Relaxed structures from a DFT study of these cases:
- HfCl4 adsorbed on TiN(111), with a full layer of F in the places of the next N
- the reaction F* + HfCl4 → Cl* + HfFCl3 on TiN(111), with a full layer of F in the places of the next N

They can include metastable forms and reference structures, such as a clean host or a free molecule. Learned potentials proposed many of the starting structures, and made any amorphous part.

A slab (Cl4F12HfN36O12Ti48), relaxed in r2SCAN+rVV10 with the first 48 atoms held:
113
Lattice="10.3475 0 0 -5.1737 8.9612 0 0 0 27.5" pbc="T T F"
O 1.725 0 6
O 6.898 0 6
O -0.862 1.494 6
O 4.312 1.494 6
O 1.725 2.987 6
O 6.898 2.987 6
O -0.862 4.481 6
O 4.312 4.481 6
O -3.449 5.974 6
O 1.725 5.974 6
O -0.862 7.468 6
O 4.312 7.468 6
Ti 3.449 0 6.95
Ti 8.623 0 6.95
Ti 0.862 1.494 6.95
Ti 6.036 1.494 6.95
Ti -1.725 2.987 6.95
Ti 3.449 2.987 6.95
Ti 0.862 4.481 6.95
Ti 6.036 4.481 6.95
Ti -1.725 5.974 6.95
Ti 3.449 5.974 6.95
Ti -4.312 7.468 6.95
Ti 0.862 7.468 6.95
N 0 0 8.17
N 5.174 0 8.17
N 2.587 1.494 8.17
N 7.761 1.494 8.17
N 0 2.987 8.17
N 5.174 2.987 8.17
N -2.587 4.481 8.17
N 2.587 4.481 8.17
N 0 5.974 8.17
N 5.174 5.974 8.17
N -2.587 7.468 8.17
N 2.587 7.468 8.17
Ti 1.725 0 9.389
Ti 6.898 0 9.389
Ti -0.862 1.494 9.389
Ti 4.312 1.494 9.389
Ti 1.725 2.987 9.389
Ti 6.898 2.987 9.389
Ti -0.862 4.481 9.389
Ti 4.312 4.481 9.389
Ti -3.449 5.974 9.389
Ti 1.725 5.974 9.389
Ti -0.862 7.468 9.389
Ti 4.312 7.468 9.389
N 3.449 0 10.621
N 8.624 -0.001 10.62
N 0.863 1.493 10.619
N 6.035 1.492 10.621
N -1.725 2.988 10.62
N 3.449 2.985 10.62
N 0.862 4.481 10.621
N 6.036 4.481 10.619
N -1.725 5.973 10.621
N 3.45 5.974 10.62
N -4.312 7.468 10.622
N 0.862 7.467 10.619
Ti 0.001 0.004 11.873
Ti 2.585 1.494 11.87
Ti 7.763 1.494 11.868
Ti 0.001 2.986 11.864
Ti 5.174 2.991 11.865
Ti -2.589 4.483 11.873
Ti 2.589 4.481 11.871
Ti 0 5.979 11.87
Ti 5.176 5.973 11.869
Ti -2.584 7.468 11.868
Ti 2.586 7.469 11.864
Ti 0 8.959 11.873
N 1.723 0.002 13.086
N 4.309 1.491 13.089
N 9.485 1.491 13.071
N 1.725 2.984 13.074
N 6.899 2.988 13.08
N -0.866 4.482 13.088
N 4.311 4.479 13.071
N 1.724 5.974 13.08
N 6.897 5.969 13.08
N -0.861 7.466 13.076
N 4.312 7.468 13.089
N 1.724 8.959 13.074
Ti 8.614 0.007 14.164
Ti 0.852 1.501 14.163
Ti 6.043 1.49 14.164
Ti 3.447 2.995 14.164
Ti 8.626 2.97 14.165
Ti 0.866 4.472 14.164
Ti 6.024 4.475 14.163
Ti -1.731 5.986 14.17
Ti 3.448 5.962 14.165
Ti -4.303 7.46 14.17
Ti 0.86 7.466 14.163
Ti -1.728 8.944 14.17
F -0.002 0.007 15.404
F 5.183 0 15.411
F 2.581 1.499 15.4
F 7.76 1.495 15.428
F -0.001 2.992 15.423
F 5.173 2.982 15.416
F 2.585 4.482 15.425
F 7.755 4.473 15.398
F 0.009 5.974 15.406
F 5.171 5.967 15.413
F 2.591 7.467 15.41
F -2.589 7.469 15.463
Cl 3.667 0.403 18.223
Cl -1.516 5.57 18.217
Cl 5.553 7.475 18.226
Hf -2.604 7.469 18.934
Cl -2.598 7.466 21.232

A slab (Cl4F12HfN36O12Ti48), relaxed in r2SCAN+rVV10 with the first 48 atoms held:
113
Lattice="10.3475 0 0 -5.1737 8.9612 0 0 0 27.5" pbc="T T F"
O 1.725 0 6
O 6.898 0 6
O -0.862 1.494 6
O 4.312 1.494 6
O 1.725 2.987 6
O 6.898 2.987 6
O -0.862 4.481 6
O 4.312 4.481 6
O -3.449 5.974 6
O 1.725 5.974 6
O -0.862 7.468 6
O 4.312 7.468 6
Ti 3.449 0 6.95
Ti 8.623 0 6.95
Ti 0.862 1.494 6.95
Ti 6.036 1.494 6.95
Ti -1.725 2.987 6.95
Ti 3.449 2.987 6.95
Ti 0.862 4.481 6.95
Ti 6.036 4.481 6.95
Ti -1.725 5.974 6.95
Ti 3.449 5.974 6.95
Ti -4.312 7.468 6.95
Ti 0.862 7.468 6.95
N 0 0 8.17
N 5.174 0 8.17
N 2.587 1.494 8.17
N 7.761 1.494 8.17
N 0 2.987 8.17
N 5.174 2.987 8.17
N -2.587 4.481 8.17
N 2.587 4.481 8.17
N 0 5.974 8.17
N 5.174 5.974 8.17
N -2.587 7.468 8.17
N 2.587 7.468 8.17
Ti 1.725 0 9.389
Ti 6.898 0 9.389
Ti -0.862 1.494 9.389
Ti 4.312 1.494 9.389
Ti 1.725 2.987 9.389
Ti 6.898 2.987 9.389
Ti -0.862 4.481 9.389
Ti 4.312 4.481 9.389
Ti -3.449 5.974 9.389
Ti 1.725 5.974 9.389
Ti -0.862 7.468 9.389
Ti 4.312 7.468 9.389
N 3.449 0 10.618
N 8.622 0 10.62
N 0.863 1.493 10.621
N 6.036 1.492 10.621
N 3.448 2.987 10.621
N 8.622 2.987 10.618
N 0.863 4.48 10.621
N 6.037 4.481 10.621
N -1.726 5.973 10.62
N 3.449 5.973 10.618
N -4.311 7.467 10.621
N 0.862 7.468 10.621
Ti 0 0.002 11.872
Ti 5.17 0.001 11.873
Ti 2.59 1.492 11.87
Ti 7.764 1.497 11.87
Ti -0.004 2.988 11.864
Ti 5.173 2.989 11.867
Ti -2.585 4.478 11.872
Ti 2.591 4.484 11.872
Ti -0.001 5.976 11.869
Ti 5.171 5.974 11.87
Ti -2.583 7.471 11.865
Ti 2.59 7.465 11.864
N 1.727 0.001 13.081
N 6.898 0 13.089
N 4.308 1.49 13.078
N 9.481 1.493 13.072
N 1.727 2.986 13.088
N 6.902 2.987 13.083
N -0.867 4.478 13.076
N 4.309 4.481 13.074
N 1.727 5.972 13.081
N 6.898 5.971 13.088
N -0.863 7.469 13.072
N 4.31 7.464 13.075
Ti 0.847 1.488 14.165
Ti 6.026 1.501 14.167
Ti -1.717 2.98 14.167
Ti 3.464 2.984 14.167
Ti 0.848 4.482 14.164
Ti 6.022 4.468 14.167
Ti -1.713 5.978 14.164
Ti 3.452 5.971 14.166
Ti 0.854 7.455 14.164
Ti 6.03 7.472 14.164
Ti -1.724 8.952 14.167
Ti 3.46 8.955 14.164
F 0.002 0 15.428
F 2.577 1.498 15.401
F 7.76 1.483 15.405
F 0.002 2.988 15.423
F -2.587 4.49 15.399
F 2.576 4.476 15.403
F 0.002 5.974 15.43
F 5.184 5.98 15.412
F -2.588 7.467 15.415
F 2.586 7.468 15.411
F 0.01 8.956 15.409
F 5.175 2.987 15.463
Cl 4.079 1.094 18.234
Cl 7.358 2.996 18.232
Cl 4.07 4.883 18.236
Hf 5.17 2.991 18.95
Cl 5.173 2.99 21.248

A slab (Cl4F12HfN36O12Ti48), relaxed in r2SCAN+rVV10 with the first 48 atoms held:
113
Lattice="10.3475 0 0 -5.1737 8.9612 0 0 0 27.5" pbc="T T F"
O 1.725 0 6
O 6.898 0 6
O -0.862 1.494 6
O 4.312 1.494 6
O 1.725 2.987 6
O 6.898 2.987 6
O -0.862 4.481 6
O 4.312 4.481 6
O -3.449 5.974 6
O 1.725 5.974 6
O -0.862 7.468 6
O 4.312 7.468 6
Ti 3.449 0 6.95
Ti 8.623 0 6.95
Ti 0.862 1.494 6.95
Ti 6.036 1.494 6.95
Ti -1.725 2.987 6.95
Ti 3.449 2.987 6.95
Ti 0.862 4.481 6.95
Ti 6.036 4.481 6.95
Ti -1.725 5.974 6.95
Ti 3.449 5.974 6.95
Ti -4.312 7.468 6.95
Ti 0.862 7.468 6.95
N 0 0 8.17
N 5.174 0 8.17
N 2.587 1.494 8.17
N 7.761 1.494 8.17
N 0 2.987 8.17
N 5.174 2.987 8.17
N -2.587 4.481 8.17
N 2.587 4.481 8.17
N 0 5.974 8.17
N 5.174 5.974 8.17
N -2.587 7.468 8.17
N 2.587 7.468 8.17
Ti 1.725 0 9.389
Ti 6.898 0 9.389
Ti -0.862 1.494 9.389
Ti 4.312 1.494 9.389
Ti 1.725 2.987 9.389
Ti 6.898 2.987 9.389
Ti -0.862 4.481 9.389
Ti 4.312 4.481 9.389
Ti -3.449 5.974 9.389
Ti 1.725 5.974 9.389
Ti -0.862 7.468 9.389
Ti 4.312 7.468 9.389
N 3.449 0 10.621
N 8.623 0 10.619
N 0.863 1.492 10.619
N 6.036 1.493 10.62
N -1.726 2.987 10.62
N 3.448 2.986 10.619
N 0.862 4.481 10.62
N 6.036 4.481 10.619
N -1.724 5.973 10.62
N 3.45 5.974 10.62
N -4.312 7.468 10.621
N 0.862 7.467 10.619
Ti 0.001 0.002 11.873
Ti 5.174 0 11.872
Ti 2.587 1.494 11.873
Ti 7.762 1.494 11.87
Ti 0.001 2.987 11.861
Ti 5.174 2.99 11.862
Ti -2.587 4.483 11.873
Ti 2.588 4.481 11.87
Ti 0 5.977 11.872
Ti 5.175 5.975 11.872
Ti -2.586 7.467 11.863
Ti 2.587 7.469 11.863
N 1.722 0.001 13.085
N 4.31 1.492 13.087
N 9.484 1.49 13.074
N 1.726 2.984 13.072
N 6.898 2.987 13.081
N -0.864 4.483 13.087
N 4.311 4.48 13.074
N 1.723 5.973 13.081
N 6.897 5.971 13.077
N -0.861 7.466 13.078
N 4.313 7.468 13.087
N 1.724 8.96 13.073
Ti 8.612 0 14.165
Ti 0.853 1.504 14.163
Ti 6.039 1.49 14.165
Ti 3.447 2.993 14.164
Ti 8.628 2.975 14.165
Ti 0.866 4.466 14.164
Ti 6.027 4.475 14.163
Ti -1.735 5.984 14.17
Ti 3.445 5.967 14.165
Ti -4.301 7.459 14.169
Ti 0.867 7.47 14.162
Ti -1.728 8.945 14.168
F -0.002 0.008 15.4
F 2.581 1.499 15.4
F 7.761 1.496 15.423
F -0.002 2.991 15.427
F 5.172 2.983 15.417
F 2.586 4.482 15.424
F 7.755 4.473 15.401
F 0.009 5.975 15.4
F 5.171 5.967 15.411
F 2.59 7.466 15.418
F 0.008 8.96 15.411
F -2.588 7.471 15.463
Cl 3.666 0.423 18.22
Cl -1.509 5.588 18.212
Cl 5.555 7.488 18.222
Hf -2.601 7.485 18.929
Cl -2.596 7.479 21.227

A slab (Cl4F12HfN36O12Ti48), relaxed in r2SCAN+rVV10 with the first 48 atoms held:
113
Lattice="10.3475 0 0 -5.1737 8.9612 0 0 0 27.5" pbc="T T F"
O 1.725 0 6
O 6.898 0 6
O -0.862 1.494 6
O 4.312 1.494 6
O 1.725 2.987 6
O 6.898 2.987 6
O -0.862 4.481 6
O 4.312 4.481 6
O -3.449 5.974 6
O 1.725 5.974 6
O -0.862 7.468 6
O 4.312 7.468 6
Ti 3.449 0 6.95
Ti 8.623 0 6.95
Ti 0.862 1.494 6.95
Ti 6.036 1.494 6.95
Ti -1.725 2.987 6.95
Ti 3.449 2.987 6.95
Ti 0.862 4.481 6.95
Ti 6.036 4.481 6.95
Ti -1.725 5.974 6.95
Ti 3.449 5.974 6.95
Ti -4.312 7.468 6.95
Ti 0.862 7.468 6.95
N 0 0 8.17
N 5.174 0 8.17
N 2.587 1.494 8.17
N 7.761 1.494 8.17
N 0 2.987 8.17
N 5.174 2.987 8.17
N -2.587 4.481 8.17
N 2.587 4.481 8.17
N 0 5.974 8.17
N 5.174 5.974 8.17
N -2.587 7.468 8.17
N 2.587 7.468 8.17
Ti 1.725 0 9.389
Ti 6.898 0 9.389
Ti -0.862 1.494 9.389
Ti 4.312 1.494 9.389
Ti 1.725 2.987 9.389
Ti 6.898 2.987 9.389
Ti -0.862 4.481 9.389
Ti 4.312 4.481 9.389
Ti -3.449 5.974 9.389
Ti 1.725 5.974 9.389
Ti -0.862 7.468 9.389
Ti 4.312 7.468 9.389
N 3.449 0 10.624
N 8.624 0 10.619
N 0.861 1.492 10.618
N 6.034 1.494 10.619
N -1.725 2.988 10.624
N 3.451 2.987 10.619
N 0.862 4.482 10.619
N 6.036 4.479 10.619
N -1.724 5.974 10.62
N 3.45 5.974 10.624
N -4.312 7.468 10.62
N 0.862 7.466 10.619
Ti 0.001 0.001 11.869
Ti 5.18 0 11.87
Ti 2.583 1.5 11.867
Ti 7.758 1.489 11.868
Ti 0.007 2.988 11.869
Ti 5.175 2.989 11.869
Ti -2.59 4.487 11.871
Ti 2.586 4.476 11.87
Ti 0.001 5.976 11.868
Ti 5.182 5.975 11.869
Ti -2.59 7.463 11.87
Ti 2.584 7.474 11.87
N 1.719 0 13.085
N -0.86 1.489 13.084
N 4.312 1.496 13.092
N 1.723 2.985 13.057
N 6.893 2.986 13.084
N -0.86 4.484 13.091
N 4.314 4.475 13.085
N 1.72 5.974 13.084
N 6.897 5.972 13.065
N -0.859 7.463 13.084
N 4.313 7.471 13.091
N 1.723 8.959 13.059
Ti 8.595 0.003 14.168
Ti 0.871 1.512 14.164
Ti 6.051 1.471 14.166
Ti 3.421 2.989 14.167
Ti 8.619 2.98 14.167
Ti 0.879 4.458 14.166
Ti 6.043 4.492 14.167
Ti -1.747 5.977 14.168
Ti 3.445 5.967 14.168
Ti -4.299 7.448 14.168
Ti 0.872 7.482 14.165
Ti -1.729 8.952 14.166
F -0.004 0.009 15.381
F 5.167 -0.001 15.424
F 2.589 1.487 15.423
F 7.762 1.502 15.434
F -0.006 2.989 15.425
F 5.167 2.976 15.38
F -2.585 4.48 15.428
F 2.59 4.487 15.436
F 0.009 5.973 15.384
F 5.173 5.974 15.428
F -2.587 7.471 15.437
F 2.591 7.463 15.426
Cl 5.808 4.039 18.258
Cl -1.323 6.012 18.288
Cl 5.705 7.806 18.265
Hf 6.841 5.951 19.016
Cl 6.822 5.946 21.315

A slab (Cl4F12HfN36O12Ti48), relaxed in r2SCAN+rVV10 with the first 48 atoms held:
113
Lattice="10.3475 0 0 -5.1737 8.9612 0 0 0 27.5" pbc="T T F"
O 1.725 0 6
O 6.898 0 6
O -0.862 1.494 6
O 4.312 1.494 6
O 1.725 2.987 6
O 6.898 2.987 6
O -0.862 4.481 6
O 4.312 4.481 6
O -3.449 5.974 6
O 1.725 5.974 6
O -0.862 7.468 6
O 4.312 7.468 6
Ti 3.449 0 6.95
Ti 8.623 0 6.95
Ti 0.862 1.494 6.95
Ti 6.036 1.494 6.95
Ti -1.725 2.987 6.95
Ti 3.449 2.987 6.95
Ti 0.862 4.481 6.95
Ti 6.036 4.481 6.95
Ti -1.725 5.974 6.95
Ti 3.449 5.974 6.95
Ti -4.312 7.468 6.95
Ti 0.862 7.468 6.95
N 0 0 8.17
N 5.174 0 8.17
N 2.587 1.494 8.17
N 7.761 1.494 8.17
N 0 2.987 8.17
N 5.174 2.987 8.17
N -2.587 4.481 8.17
N 2.587 4.481 8.17
N 0 5.974 8.17
N 5.174 5.974 8.17
N -2.587 7.468 8.17
N 2.587 7.468 8.17
Ti 1.725 0 9.389
Ti 6.898 0 9.389
Ti -0.862 1.494 9.389
Ti 4.312 1.494 9.389
Ti 1.725 2.987 9.389
Ti 6.898 2.987 9.389
Ti -0.862 4.481 9.389
Ti 4.312 4.481 9.389
Ti -3.449 5.974 9.389
Ti 1.725 5.974 9.389
Ti -0.862 7.468 9.389
Ti 4.312 7.468 9.389
N 3.449 0.001 10.621
N 8.623 0 10.619
N 0.863 1.492 10.619
N 6.036 1.493 10.621
N -1.725 2.988 10.621
N 3.449 2.986 10.62
N 0.862 4.481 10.621
N 6.037 4.481 10.619
N -1.724 5.973 10.62
N 3.45 5.974 10.621
N -4.312 7.468 10.622
N 0.861 7.467 10.619
Ti 0 0.003 11.872
Ti 2.586 1.495 11.872
Ti 7.763 1.493 11.872
Ti 0.002 2.985 11.863
Ti 5.175 2.992 11.863
Ti -2.588 4.483 11.871
Ti 2.589 4.48 11.872
Ti 0 5.978 11.872
Ti 5.175 5.972 11.873
Ti -2.585 7.468 11.866
Ti 2.585 7.47 11.862
Ti 0.001 8.959 11.873
N 1.722 0.002 13.082
N 4.309 1.492 13.087
N 9.486 1.489 13.074
N 1.726 2.983 13.075
N 6.899 2.989 13.081
N -0.865 4.482 13.087
N 4.313 4.48 13.075
N 1.722 5.975 13.08
N 6.897 5.97 13.077
N -0.86 7.465 13.077
N 4.311 7.468 13.087
N 1.722 8.959 13.075
Ti 8.611 0.002 14.165
Ti 0.854 1.498 14.166
Ti 6.041 1.491 14.164
Ti 3.448 2.995 14.165
Ti 8.627 2.973 14.165
Ti 0.867 4.468 14.164
Ti 6.029 4.477 14.166
Ti -1.734 5.984 14.167
Ti 3.444 5.965 14.165
Ti -4.302 7.46 14.167
Ti 0.862 7.469 14.166
Ti -1.728 8.945 14.167
F 5.174 0.011 15.411
F 2.595 1.498 15.401
F 7.76 1.496 15.425
F 0 2.988 15.425
F 5.175 2.986 15.417
F -2.579 4.474 15.402
F 2.586 4.482 15.425
F 0.002 5.963 15.403
F 5.165 5.98 15.411
F 2.587 7.467 15.416
F 5.166 8.956 15.403
F -2.588 7.469 15.459
Cl 1.497 0.398 18.235
Cl 6.669 5.57 18.238
Cl -0.397 7.462 18.237
Hf -2.584 7.465 18.954
Cl -2.584 7.467 21.253

A slab (Cl4F12HfN36O12Ti48), relaxed in r2SCAN+rVV10 with the first 48 atoms held:
113
Lattice="10.3475 0 0 -5.1737 8.9612 0 0 0 27.5" pbc="T T F"
O 1.725 0 6
O 6.898 0 6
O -0.862 1.494 6
O 4.312 1.494 6
O 1.725 2.987 6
O 6.898 2.987 6
O -0.862 4.481 6
O 4.312 4.481 6
O -3.449 5.974 6
O 1.725 5.974 6
O -0.862 7.468 6
O 4.312 7.468 6
Ti 3.449 0 6.95
Ti 8.623 0 6.95
Ti 0.862 1.494 6.95
Ti 6.036 1.494 6.95
Ti -1.725 2.987 6.95
Ti 3.449 2.987 6.95
Ti 0.862 4.481 6.95
Ti 6.036 4.481 6.95
Ti -1.725 5.974 6.95
Ti 3.449 5.974 6.95
Ti -4.312 7.468 6.95
Ti 0.862 7.468 6.95
N 0 0 8.17
N 5.174 0 8.17
N 2.587 1.494 8.17
N 7.761 1.494 8.17
N 0 2.987 8.17
N 5.174 2.987 8.17
N -2.587 4.481 8.17
N 2.587 4.481 8.17
N 0 5.974 8.17
N 5.174 5.974 8.17
N -2.587 7.468 8.17
N 2.587 7.468 8.17
Ti 1.725 0 9.389
Ti 6.898 0 9.389
Ti -0.862 1.494 9.389
Ti 4.312 1.494 9.389
Ti 1.725 2.987 9.389
Ti 6.898 2.987 9.389
Ti -0.862 4.481 9.389
Ti 4.312 4.481 9.389
Ti -3.449 5.974 9.389
Ti 1.725 5.974 9.389
Ti -0.862 7.468 9.389
Ti 4.312 7.468 9.389
N 3.448 0.001 10.619
N 0.864 1.493 10.619
N 6.036 1.493 10.625
N -1.726 2.988 10.619
N 3.449 2.986 10.619
N 0.862 4.48 10.625
N 6.038 4.48 10.619
N -1.725 5.972 10.619
N 3.448 5.975 10.619
N -4.311 7.468 10.625
N 0.863 7.467 10.62
N 3.448 8.959 10.618
Ti -0.004 0.007 11.869
Ti 2.588 1.496 11.868
Ti 7.768 1.493 11.869
Ti -0.002 2.982 11.869
Ti 5.171 2.994 11.869
Ti -2.586 4.482 11.868
Ti 2.594 4.481 11.869
Ti -0.004 5.98 11.869
Ti 5.171 5.969 11.869
Ti -2.579 7.468 11.869
Ti 2.588 7.469 11.868
Ti -0.003 8.957 11.87
N 1.727 0.005 13.09
N 4.305 1.494 13.086
N 9.485 1.49 13.058
N 1.728 2.982 13.085
N 6.901 2.99 13.091
N -0.868 4.48 13.086
N 4.311 4.48 13.059
N -3.446 5.968 13.084
N 1.726 5.978 13.091
N -0.865 7.465 13.059
N 4.304 7.467 13.085
N 1.727 8.956 13.085
Ti 8.632 0.017 14.167
Ti 0.834 1.496 14.168
Ti 6.032 1.487 14.167
Ti -1.708 2.961 14.167
Ti 3.46 3.007 14.166
Ti 0.859 4.474 14.167
Ti 6.008 4.482 14.168
Ti -1.715 5.99 14.167
Ti 3.464 5.951 14.168
Ti 0.831 7.469 14.167
Ti 6.032 7.461 14.16
Ti -1.709 8.938 14.168
F 5.176 0.006 15.435
F 2.591 1.501 15.38
F 7.755 1.494 15.427
F 0.004 2.993 15.435
F 5.179 2.983 15.426
F 2.581 4.483 15.427
F 7.765 4.471 15.38
F 0.003 5.969 15.426
F 5.181 5.986 15.436
F -2.599 7.469 15.428
F 2.577 7.467 15.38
F -5.167 8.951 15.428
Cl 1.947 0.396 18.276
Cl -3.218 5.586 18.275
Cl 3.859 7.465 18.275
Hf -4.311 7.469 19.021
Cl -4.312 7.468 21.321

A slab (F12N36O12Ti48), relaxed in r2SCAN+rVV10 with the first 48 atoms held:
108
Lattice="10.3475 0 0 -5.1737 8.9612 0 0 0 27.5" pbc="T T F"
O 1.725 0 6
O 6.898 0 6
O -0.862 1.494 6
O 4.312 1.494 6
O 1.725 2.987 6
O 6.898 2.987 6
O -0.862 4.481 6
O 4.312 4.481 6
O -3.449 5.974 6
O 1.725 5.974 6
O -0.862 7.468 6
O 4.312 7.468 6
Ti 3.449 0 6.95
Ti 8.623 0 6.95
Ti 0.862 1.494 6.95
Ti 6.036 1.494 6.95
Ti -1.725 2.987 6.95
Ti 3.449 2.987 6.95
Ti 0.862 4.481 6.95
Ti 6.036 4.481 6.95
Ti -1.725 5.974 6.95
Ti 3.449 5.974 6.95
Ti -4.312 7.468 6.95
Ti 0.862 7.468 6.95
N 0 0 8.17
N 5.174 0 8.17
N 2.587 1.494 8.17
N 7.761 1.494 8.17
N 0 2.987 8.17
N 5.174 2.987 8.17
N -2.587 4.481 8.17
N 2.587 4.481 8.17
N 0 5.974 8.17
N 5.174 5.974 8.17
N -2.587 7.468 8.17
N 2.587 7.468 8.17
Ti 1.725 0 9.389
Ti 6.898 0 9.389
Ti -0.862 1.494 9.389
Ti 4.312 1.494 9.389
Ti 1.725 2.987 9.389
Ti 6.898 2.987 9.389
Ti -0.862 4.481 9.389
Ti 4.312 4.481 9.389
Ti -3.449 5.974 9.389
Ti 1.725 5.974 9.389
Ti -0.862 7.468 9.389
Ti 4.312 7.468 9.389
N 3.449 0 10.618
N 8.622 -0.001 10.62
N 0.863 1.493 10.62
N 6.036 1.493 10.622
N -1.726 2.987 10.618
N 3.448 2.986 10.62
N 0.863 4.48 10.622
N 6.037 4.481 10.62
N -1.725 5.973 10.62
N 3.449 5.973 10.618
N -4.312 7.467 10.622
N 0.863 7.467 10.619
Ti 0 0.004 11.872
Ti 2.587 1.493 11.868
Ti 7.765 1.496 11.87
Ti -0.002 2.985 11.867
Ti 5.173 2.991 11.866
Ti -2.586 4.479 11.872
Ti 2.591 4.483 11.872
Ti 0 5.978 11.868
Ti 5.172 5.972 11.869
Ti -2.582 7.47 11.868
Ti 2.588 7.467 11.866
Ti -0.001 8.959 11.871
N 1.726 0.001 13.082
N 4.308 1.49 13.079
N 9.484 1.492 13.073
N 1.725 2.985 13.086
N 6.901 2.987 13.082
N -0.866 4.478 13.079
N 4.31 4.48 13.074
N 1.726 5.974 13.081
N 6.899 5.971 13.086
N -0.863 7.467 13.073
N 4.309 7.465 13.079
N 1.724 8.958 13.086
Ti 8.628 0.001 14.165
Ti 0.85 1.488 14.166
Ti 6.029 1.497 14.164
Ti -1.719 2.976 14.166
Ti 3.458 2.988 14.165
Ti 0.855 4.481 14.165
Ti 6.022 4.471 14.166
Ti -1.717 5.978 14.165
Ti 3.451 5.967 14.166
Ti 0.85 7.458 14.166
Ti 6.033 7.468 14.164
Ti -1.724 8.95 14.166
F 5.176 0.002 15.417
F 2.587 1.494 15.406
F 7.757 1.492 15.417
F 0.004 2.989 15.422
F 5.175 2.985 15.43
F -2.588 4.482 15.404
F 2.584 4.478 15.415
F 0.001 5.971 15.428
F 5.177 5.976 15.418
F -2.59 7.465 15.42
F 2.586 7.469 15.408
F -5.173 8.959 15.425

A slab (ClF11N36O12Ti48), relaxed in r2SCAN+rVV10 with the first 48 atoms held:
108
Lattice="10.3475 0 0 -5.1737 8.9612 0 0 0 27.5" pbc="T T F"
O 1.725 0 6
O 6.898 0 6
O -0.862 1.494 6
O 4.312 1.494 6
O 1.725 2.987 6
O 6.898 2.987 6
O -0.862 4.481 6
O 4.312 4.481 6
O -3.449 5.974 6
O 1.725 5.974 6
O -0.862 7.468 6
O 4.312 7.468 6
Ti 3.449 0 6.95
Ti 8.623 0 6.95
Ti 0.862 1.494 6.95
Ti 6.036 1.494 6.95
Ti -1.725 2.987 6.95
Ti 3.449 2.987 6.95
Ti 0.862 4.481 6.95
Ti 6.036 4.481 6.95
Ti -1.725 5.974 6.95
Ti 3.449 5.974 6.95
Ti -4.312 7.468 6.95
Ti 0.862 7.468 6.95
N 0 0 8.17
N 5.174 0 8.17
N 2.587 1.494 8.17
N 7.761 1.494 8.17
N 0 2.987 8.17
N 5.174 2.987 8.17
N -2.587 4.481 8.17
N 2.587 4.481 8.17
N 0 5.974 8.17
N 5.174 5.974 8.17
N -2.587 7.468 8.17
N 2.587 7.468 8.17
Ti 1.725 0 9.389
Ti 6.898 0 9.389
Ti -0.862 1.494 9.389
Ti 4.312 1.494 9.389
Ti 1.725 2.987 9.389
Ti 6.898 2.987 9.389
Ti -0.862 4.481 9.389
Ti 4.312 4.481 9.389
Ti -3.449 5.974 9.389
Ti 1.725 5.974 9.389
Ti -0.862 7.468 9.389
Ti 4.312 7.468 9.389
N 3.455 0.009 10.615
N 8.622 0.002 10.621
N 0.865 1.493 10.622
N 6.038 1.49 10.624
N 3.445 2.987 10.625
N 8.611 2.987 10.615
N 0.865 4.481 10.62
N 6.038 4.484 10.626
N -1.726 5.972 10.621
N 3.455 5.964 10.615
N 0.861 7.47 10.622
N 6.035 7.466 10.62
Ti -0.018 2.99 11.829
Ti 5.173 2.986 11.829
Ti -2.576 7.484 11.829
Ti 2.599 7.454 11.829
Ti 5.17 -0.001 11.885
Ti 2.588 1.49 11.883
Ti 7.764 1.497 11.884
Ti -2.583 4.478 11.886
Ti 2.589 4.484 11.886
Ti -0.001 5.974 11.878
Ti 5.17 5.976 11.884
Ti -5.174 8.96 11.88
N 1.728 0.003 13.069
N 6.891 0.013 13.103
N 4.308 1.487 13.075
N 9.478 1.493 13.066
N 1.741 2.987 13.103
N 6.905 2.986 13.084
N -0.87 4.478 13.06
N 4.308 4.484 13.081
N 1.728 5.968 13.069
N 6.891 5.961 13.103
N -0.862 7.472 13.065
N 4.313 7.46 13.06
Ti 0.834 1.492 14.158
Ti 5.988 1.564 14.223
Ti -1.689 2.987 14.166
Ti 3.536 2.98 14.223
Ti 5.992 4.407 14.223
Ti 0.828 4.478 14.158
Ti -1.706 5.99 14.157
Ti 3.436 6.002 14.166
Ti 0.87 7.443 14.157
Ti -4.309 7.488 14.157
Ti -1.738 8.935 14.165
Ti 3.465 8.932 14.158
F 0.001 0.002 15.428
F 2.543 1.471 15.389
F 7.802 1.467 15.382
F 0.012 2.986 15.433
F -2.546 4.507 15.388
F 2.542 4.503 15.38
F 0.003 5.975 15.428
F 5.177 6.023 15.393
F -2.593 7.458 15.419
F 2.58 7.476 15.427
F 0.003 8.911 15.391
Cl 5.175 2.988 16.074
